Relaxed surfaces of ZrTiN2 (R-3m)

Miller indices refer to the conventional cell with roughly a = 3.1 Å, c = 15.4 Å. A slab's termination, or an adsorbate's site, needn't be the most stable one. Unless it was free, the lattice is the bulk crystal's, which may come from another functional.

A (10-14) slab (8 N, 4 Ti and 4 Zr atoms), relaxed in RPBE:
16
Lattice="3.1571 0 0 0 6.2909 0 0 0 21.7772" pbc="T T F"
N 0 3.168 7.486
N 0 6.193 7.525
Zr 1.579 1.519 7.617
Ti 1.579 4.704 7.722
N 1.579 4.763 9.711
N 1.579 1.472 9.768
Zr 0 3.112 9.812
Ti 0 6.268 9.805
N 0 0.065 12.009
Ti 1.579 1.56 11.972
Zr 1.579 4.716 11.965
N 0 3.065 12.066
Ti 0 3.124 14.056
Zr 0 0.019 14.161
N 1.579 1.635 14.253
N 1.579 4.66 14.291

A (10-14) slab with CO added as an adsorbate (1 C, 16 N, 1 O, 8 Ti and 8 Zr atoms), relaxed in RPBE with the first 16 atoms held:
34
Lattice="-6.3142 0 0 -3.1571 -6.2909 0 0 0 21.7772" pbc="T T F"
N -6.314 -3.123 6.236
N -3.157 -3.123 6.236
N -6.314 -0.098 6.275
N -3.157 -0.098 6.275
Zr -7.893 -4.772 6.367
Zr -4.736 -4.772 6.367
Ti -4.736 -1.586 6.472
Ti -1.579 -1.586 6.472
N -7.893 -4.818 8.518
N -4.736 -4.818 8.518
N -4.736 -1.528 8.461
N -1.579 -1.528 8.461
Zr -6.314 -3.178 8.562
Zr -3.157 -3.178 8.562
Ti -6.314 -0.023 8.555
Ti -3.157 -0.023 8.555
N -6.314 -6.223 10.727
Zr -4.72 -1.552 10.732
Zr -1.593 -1.552 10.732
N -3.157 -6.224 10.78
Ti -7.861 -4.756 10.766
Ti -4.767 -4.757 10.766
N -6.314 -3.213 10.824
N -3.157 -3.232 10.819
Ti -6.314 -3.156 12.813
Ti -3.157 -3.194 12.802
Zr -3.156 -6.276 12.942
N -7.913 -4.64 12.97
N -4.714 -4.641 12.97
N -4.76 -1.664 13.014
N -1.552 -1.664 13.014
Zr -6.313 -6.28 13.052
C -6.328 -6.263 15.391
O -6.347 -6.243 16.551

A (10-14) slab with CO added as an adsorbate (1 C, 16 N, 1 O, 8 Ti and 8 Zr atoms), relaxed in RPBE with the first 16 atoms held:
34
Lattice="-6.3142 0 0 -3.1571 -6.2909 0 0 0 21.7772" pbc="T T F"
N -6.314 -3.123 6.236
N -3.157 -3.123 6.236
N -6.314 -0.098 6.275
N -3.157 -0.098 6.275
Zr -7.893 -4.772 6.367
Zr -4.736 -4.772 6.367
Ti -4.736 -1.586 6.472
Ti -1.579 -1.586 6.472
N -7.893 -4.818 8.518
N -4.736 -4.818 8.518
N -4.736 -1.528 8.461
N -1.579 -1.528 8.461
Zr -6.314 -3.178 8.562
Zr -3.157 -3.178 8.562
Ti -6.314 -0.023 8.555
Ti -3.157 -0.023 8.555
Zr -4.722 -1.589 10.731
Zr -1.593 -1.589 10.731
N -6.314 -6.217 10.768
N -3.157 -6.23 10.778
Ti -7.921 -4.7 10.769
Ti -4.707 -4.7 10.769
N -6.314 -3.222 10.828
N -3.157 -3.223 10.791
Ti -6.316 -3.167 12.816
Zr -6.315 -6.262 12.917
Zr -3.157 -6.272 12.932
Ti -3.155 -3.162 12.941
N -7.862 -4.668 12.973
N -4.767 -4.668 12.974
N -4.767 -1.597 13.018
N -1.547 -1.597 13.017
C -3.154 -3.199 15.095
O -3.15 -3.243 16.255

A (10-14) slab with CO added as an adsorbate (1 C, 16 N, 1 O, 8 Ti and 8 Zr atoms), relaxed in RPBE with the first 16 atoms held:
34
Lattice="-6.3142 0 0 -3.1571 -6.2909 0 0 0 21.7772" pbc="T T F"
N -6.314 -3.123 6.236
N -3.157 -3.123 6.236
N -6.314 -0.098 6.275
N -3.157 -0.098 6.275
Zr -7.893 -4.772 6.367
Zr -4.736 -4.772 6.367
Ti -4.736 -1.586 6.472
Ti -1.579 -1.586 6.472
N -7.893 -4.818 8.518
N -4.736 -4.818 8.518
N -4.736 -1.528 8.461
N -1.579 -1.528 8.461
Zr -6.314 -3.178 8.562
Zr -3.157 -3.178 8.562
Ti -6.314 -0.023 8.555
Ti -3.157 -0.023 8.555
Zr -4.736 -1.547 10.741
Zr -1.583 -1.543 10.73
N -6.331 -6.228 10.764
N -3.143 -6.229 10.789
Ti -7.891 -4.766 10.753
Ti -4.741 -4.769 10.767
N -6.317 -3.224 10.819
N -3.158 -3.225 10.817
Ti -6.329 -3.179 12.8
Ti -3.157 -3.193 12.796
N -4.727 -4.588 12.897
N -7.902 -4.674 12.971
N -1.568 -1.741 12.956
N -4.746 -1.646 13.017
Zr -6.26 -6.288 13.078
Zr -3.203 -6.29 13.063
C -4.938 -6.256 14.948
O -3.871 -6.226 15.501
